Relaxed structures from a DFT study of Al at the coherent interface of Cu(111) with two sheets of h-BN

They can include metastable forms and reference structures, such as a clean host or a free molecule. Learned potentials proposed many of the starting structures, and made any amorphous part.

A slab (AlB24Cu84N24), relaxed in r2SCAN+rVV10 with the first 36 atoms held:
133
Lattice="7.5523 4.3603 0 -7.5523 4.3603 0 0 0 31.69" pbc="T T F"
B -1.234 2.165 9.799
B 1.283 2.165 9.799
N -2.493 2.891 9.792
N 0.024 2.891 9.792
N 2.542 2.891 9.792
B -5.011 4.345 9.799
B -2.493 4.345 9.799
B 0.024 4.345 9.799
B 2.542 4.345 9.799
B 5.059 4.345 9.799
N -6.269 5.071 9.792
N -3.752 5.072 9.792
N -1.234 5.072 9.792
N 1.283 5.072 9.792
N 3.801 5.072 9.792
N 6.318 5.072 9.792
B -3.752 6.525 9.799
B -1.234 6.525 9.799
B 1.283 6.525 9.799
B 3.801 6.525 9.799
N -2.493 7.251 9.792
N 0.024 7.252 9.792
N 2.542 7.252 9.792
B 0.024 8.705 9.799
Cu -2.493 2.891 12.914
Cu 0.024 2.891 12.914
Cu 2.542 2.891 12.914
Cu -6.269 5.071 12.914
Cu -3.752 5.072 12.914
Cu -1.234 5.072 12.914
Cu 1.283 5.072 12.914
Cu 3.801 5.072 12.914
Cu 6.318 5.072 12.914
Cu -2.493 7.251 12.914
Cu 0.024 7.252 12.914
Cu 2.542 7.252 12.914
Al 0.021 8.704 4.004
N 0.021 8.704 6.407
N -1.239 2.166 6.518
N 1.281 2.166 6.518
B -2.5 2.894 6.531
B 0.021 2.894 6.527
B 2.542 2.894 6.532
N -5.011 4.344 6.518
N -2.496 4.344 6.526
N 0.021 4.343 6.521
N 2.538 4.344 6.526
N 5.053 4.344 6.518
B -6.255 5.081 6.498
B -3.751 5.072 6.532
B -1.238 5.066 6.532
B 1.28 5.066 6.532
B 3.793 5.072 6.532
B 6.297 5.081 6.498
N -3.754 6.525 6.521
N -1.239 6.522 6.518
N 1.281 6.522 6.518
N 3.796 6.525 6.521
B -2.499 7.249 6.527
B 0.021 7.23 6.498
B 2.541 7.249 6.527
Cu -1.234 2.165 14.951
Cu 1.283 2.165 14.951
Cu -5.01 4.345 14.951
Cu -2.493 4.345 14.95
Cu 0.024 4.345 14.951
Cu 2.542 4.345 14.95
Cu 5.059 4.345 14.951
Cu -3.752 6.525 14.951
Cu -1.234 6.525 14.951
Cu 1.283 6.525 14.951
Cu 3.801 6.525 14.951
Cu 0.024 8.705 14.951
Cu -2.487 1.441 17.002
Cu 0.03 1.441 17.002
Cu -6.264 3.621 17.002
Cu -3.746 3.621 17.002
Cu -1.229 3.622 17.002
Cu 1.289 3.621 17.002
Cu 3.806 3.621 17.002
Cu -5.005 5.802 17.002
Cu -2.487 5.802 17.002
Cu 0.03 5.802 17.002
Cu 2.547 5.802 17.002
Cu -1.229 7.982 17.002
Cu -1.23 0.714 19.059
Cu -5.006 2.894 19.059
Cu -2.489 2.894 19.059
Cu 0.028 2.894 19.059
Cu 2.546 2.894 19.059
Cu -6.265 5.074 19.059
Cu -3.748 5.074 19.059
Cu -1.23 5.074 19.059
Cu 1.287 5.074 19.059
Cu 3.805 5.074 19.059
Cu -2.489 7.254 19.059
Cu 0.028 7.254 19.059
Cu -3.747 2.167 21.116
Cu -1.23 2.167 21.116
Cu 1.288 2.167 21.116
Cu -7.524 4.347 21.116
Cu -5.006 4.347 21.116
Cu -2.489 4.347 21.116
Cu 0.029 4.347 21.116
Cu 2.546 4.347 21.116
Cu 5.064 4.347 21.116
Cu -3.747 6.528 21.116
Cu -1.23 6.528 21.116
Cu 1.287 6.528 21.116
Cu -2.484 1.443 23.167
Cu 0.034 1.444 23.167
Cu -6.26 3.624 23.167
Cu -3.742 3.624 23.167
Cu -1.225 3.624 23.167
Cu 1.293 3.624 23.167
Cu 3.81 3.624 23.167
Cu -5.001 5.804 23.167
Cu -2.483 5.804 23.167
Cu 0.034 5.804 23.167
Cu 2.551 5.804 23.167
Cu -1.225 7.984 23.167
Cu -1.226 0.716 25.206
Cu -5.002 2.897 25.206
Cu -2.484 2.897 25.206
Cu 0.033 2.897 25.206
Cu 2.551 2.897 25.206
Cu -6.26 5.077 25.206
Cu -3.743 5.077 25.206
Cu -1.226 5.077 25.206
Cu 1.292 5.077 25.206
Cu 3.809 5.077 25.206
Cu -2.484 7.257 25.206
Cu 0.033 7.257 25.206

A slab (AlB24Cu84N24), relaxed in r2SCAN+rVV10 with the first 36 atoms held:
133
Lattice="7.5523 4.3603 0 -7.5523 4.3603 0 0 0 31.69" pbc="T T F"
B -1.234 2.165 9.799
B 1.283 2.165 9.799
N -2.493 2.891 9.792
N 0.024 2.891 9.792
N 2.542 2.891 9.792
B -5.011 4.345 9.799
B -2.493 4.345 9.799
B 0.024 4.345 9.799
B 2.542 4.345 9.799
B 5.059 4.345 9.799
N -6.269 5.071 9.792
N -3.752 5.072 9.792
N -1.234 5.072 9.792
N 1.283 5.072 9.792
N 3.801 5.072 9.792
N 6.318 5.072 9.792
B -3.752 6.525 9.799
B -1.234 6.525 9.799
B 1.283 6.525 9.799
B 3.801 6.525 9.799
N -2.493 7.251 9.792
N 0.024 7.252 9.792
N 2.542 7.252 9.792
B 0.024 8.705 9.799
Cu -2.493 2.891 12.914
Cu 0.024 2.891 12.914
Cu 2.542 2.891 12.914
Cu -6.269 5.071 12.914
Cu -3.752 5.072 12.914
Cu -1.234 5.072 12.914
Cu 1.283 5.072 12.914
Cu 3.801 5.072 12.914
Cu 6.318 5.072 12.914
Cu -2.493 7.251 12.914
Cu 0.024 7.252 12.914
Cu 2.542 7.252 12.914
Al -1.239 2.165 4.006
N -1.234 2.164 6.408
N 1.287 2.164 6.519
B -2.51 2.901 6.499
B 0.043 2.901 6.499
B 2.547 2.892 6.533
N -5.011 4.345 6.523
N -2.494 4.347 6.52
N 0.027 4.347 6.519
N 2.543 4.345 6.522
N 5.059 4.342 6.519
B -6.266 5.069 6.528
B -3.755 5.074 6.533
B -1.233 5.074 6.528
B 1.288 5.074 6.533
B 3.799 5.069 6.528
B 6.319 5.05 6.499
N -3.751 6.524 6.528
N -1.234 6.523 6.523
N 1.284 6.524 6.528
N 3.799 6.524 6.52
B -2.493 7.246 6.533
B 0.026 7.247 6.533
B 2.538 7.253 6.533
N 0.027 8.702 6.52
Cu -1.234 2.165 14.951
Cu 1.283 2.165 14.951
Cu -5.011 4.345 14.951
Cu -2.493 4.345 14.951
Cu 0.024 4.345 14.951
Cu 2.542 4.345 14.95
Cu 5.059 4.345 14.951
Cu -3.752 6.525 14.951
Cu -1.234 6.525 14.951
Cu 1.283 6.525 14.951
Cu 3.8 6.525 14.951
Cu 0.024 8.705 14.951
Cu -2.488 1.441 17.002
Cu 0.03 1.441 17.002
Cu -6.264 3.621 17.002
Cu -3.746 3.621 17.002
Cu -1.229 3.621 17.002
Cu 1.289 3.621 17.002
Cu 3.806 3.621 17.002
Cu -5.005 5.802 17.002
Cu -2.488 5.802 17.002
Cu 0.03 5.802 17.002
Cu 2.547 5.802 17.002
Cu -1.229 7.982 17.002
Cu -1.231 0.714 19.059
Cu -5.007 2.894 19.059
Cu -2.489 2.894 19.059
Cu 0.028 2.894 19.059
Cu 2.546 2.894 19.059
Cu -6.265 5.074 19.059
Cu -3.748 5.074 19.059
Cu -1.231 5.074 19.059
Cu 1.287 5.074 19.059
Cu 3.804 5.074 19.059
Cu -2.489 7.254 19.059
Cu 0.028 7.254 19.059
Cu -3.748 2.167 21.116
Cu -1.23 2.167 21.116
Cu 1.287 2.167 21.116
Cu -7.524 4.347 21.116
Cu -5.006 4.347 21.116
Cu -2.489 4.347 21.116
Cu 0.029 4.347 21.116
Cu 2.546 4.347 21.116
Cu 5.063 4.347 21.116
Cu -3.748 6.528 21.116
Cu -1.23 6.528 21.116
Cu 1.287 6.528 21.116
Cu -2.484 1.443 23.167
Cu 0.034 1.443 23.167
Cu -6.26 3.624 23.167
Cu -3.742 3.624 23.167
Cu -1.225 3.624 23.167
Cu 1.292 3.624 23.167
Cu 3.81 3.624 23.167
Cu -5.001 5.804 23.167
Cu -2.484 5.804 23.167
Cu 0.034 5.804 23.167
Cu 2.551 5.804 23.167
Cu -1.225 7.984 23.167
Cu -1.226 0.716 25.206
Cu -5.002 2.896 25.206
Cu -2.484 2.897 25.206
Cu 0.033 2.896 25.206
Cu 2.55 2.896 25.206
Cu -6.261 5.077 25.206
Cu -3.743 5.077 25.206
Cu -1.226 5.077 25.206
Cu 1.292 5.077 25.206
Cu 3.809 5.077 25.206
Cu -2.484 7.257 25.206
Cu 0.033 7.257 25.206
